Computed properties of LiPt4PBi2 (P4/mmm)

LiPt4PBi2 was modelled from LiCu4PAs2 (P4/mmm; itself a randomly generated crystal) by replacing As by Bi, then replacing Cu by Co, then replacing Co by Pt.

Method
PBEsol: plane-wave DFT (VASP), gave the structure
MACE-MPA-0: machine-learned potential, relaxed for itself

Computing times, on virtual CPUs of a shared server
Method | k-points | One run
PBEsol (VASP) | 10×10×3 | 66 s on 4 CPUs
MACE-MPA-0 | n/a | under 1 s on 1 CPU
One run is the wall time to compute the 8-atom cell from scratch, at fixed geometry with those k-points, plus any analysis of its bands, orbitals and charges, which differs between methods.

A machine-learned potential finds that this structure, once disturbed, distorts and gains at least 103 meV per atom. The density of states is a broadened average over interpolated bands, and can be 20% or more from the value at the Fermi level itself. The formation energy's elemental references include orthorhombic P.

Structure
The crystal is tetragonal (P4/mmm). Its primitive cell in JSON:
{"lattice_angstrom": [[3.8823, 0.0, 0.0], [0.0, 3.8823, 0.0], [0.0, 0.0, 12.5921]], "species": ["Li", "P", "Pt", "Pt", "Pt", "Pt", "Bi", "Bi"], "fractional": [[0.5, 0.5, 0.5], [0.0, 0.0, 0.0], [0.0, 0.5, 0.1148], [0.5, 0.0, 0.1148], [0.0, 0.5, 0.8852], [0.5, 0.0, 0.8852], [0.5, 0.5, 0.2759], [0.5, 0.5, 0.7241]]}

Properties
Formation energy (eV/atom): PBEsol gives −0.193, MACE-MPA-0 gives −0.241
Volume per atom (Å³): PBEsol gives 23.72, MACE-MPA-0 gives 24.90
Density of states at E_F (states/eV per atom): PBEsol gives 0.54

It has no band gap in PBEsol, and the states at the Fermi level are mainly Pt d.

Stability
At 0 K, MACE-MPA-0 finds it unstable, with imaginary vibration at the zone centre (down to 55i cm⁻¹).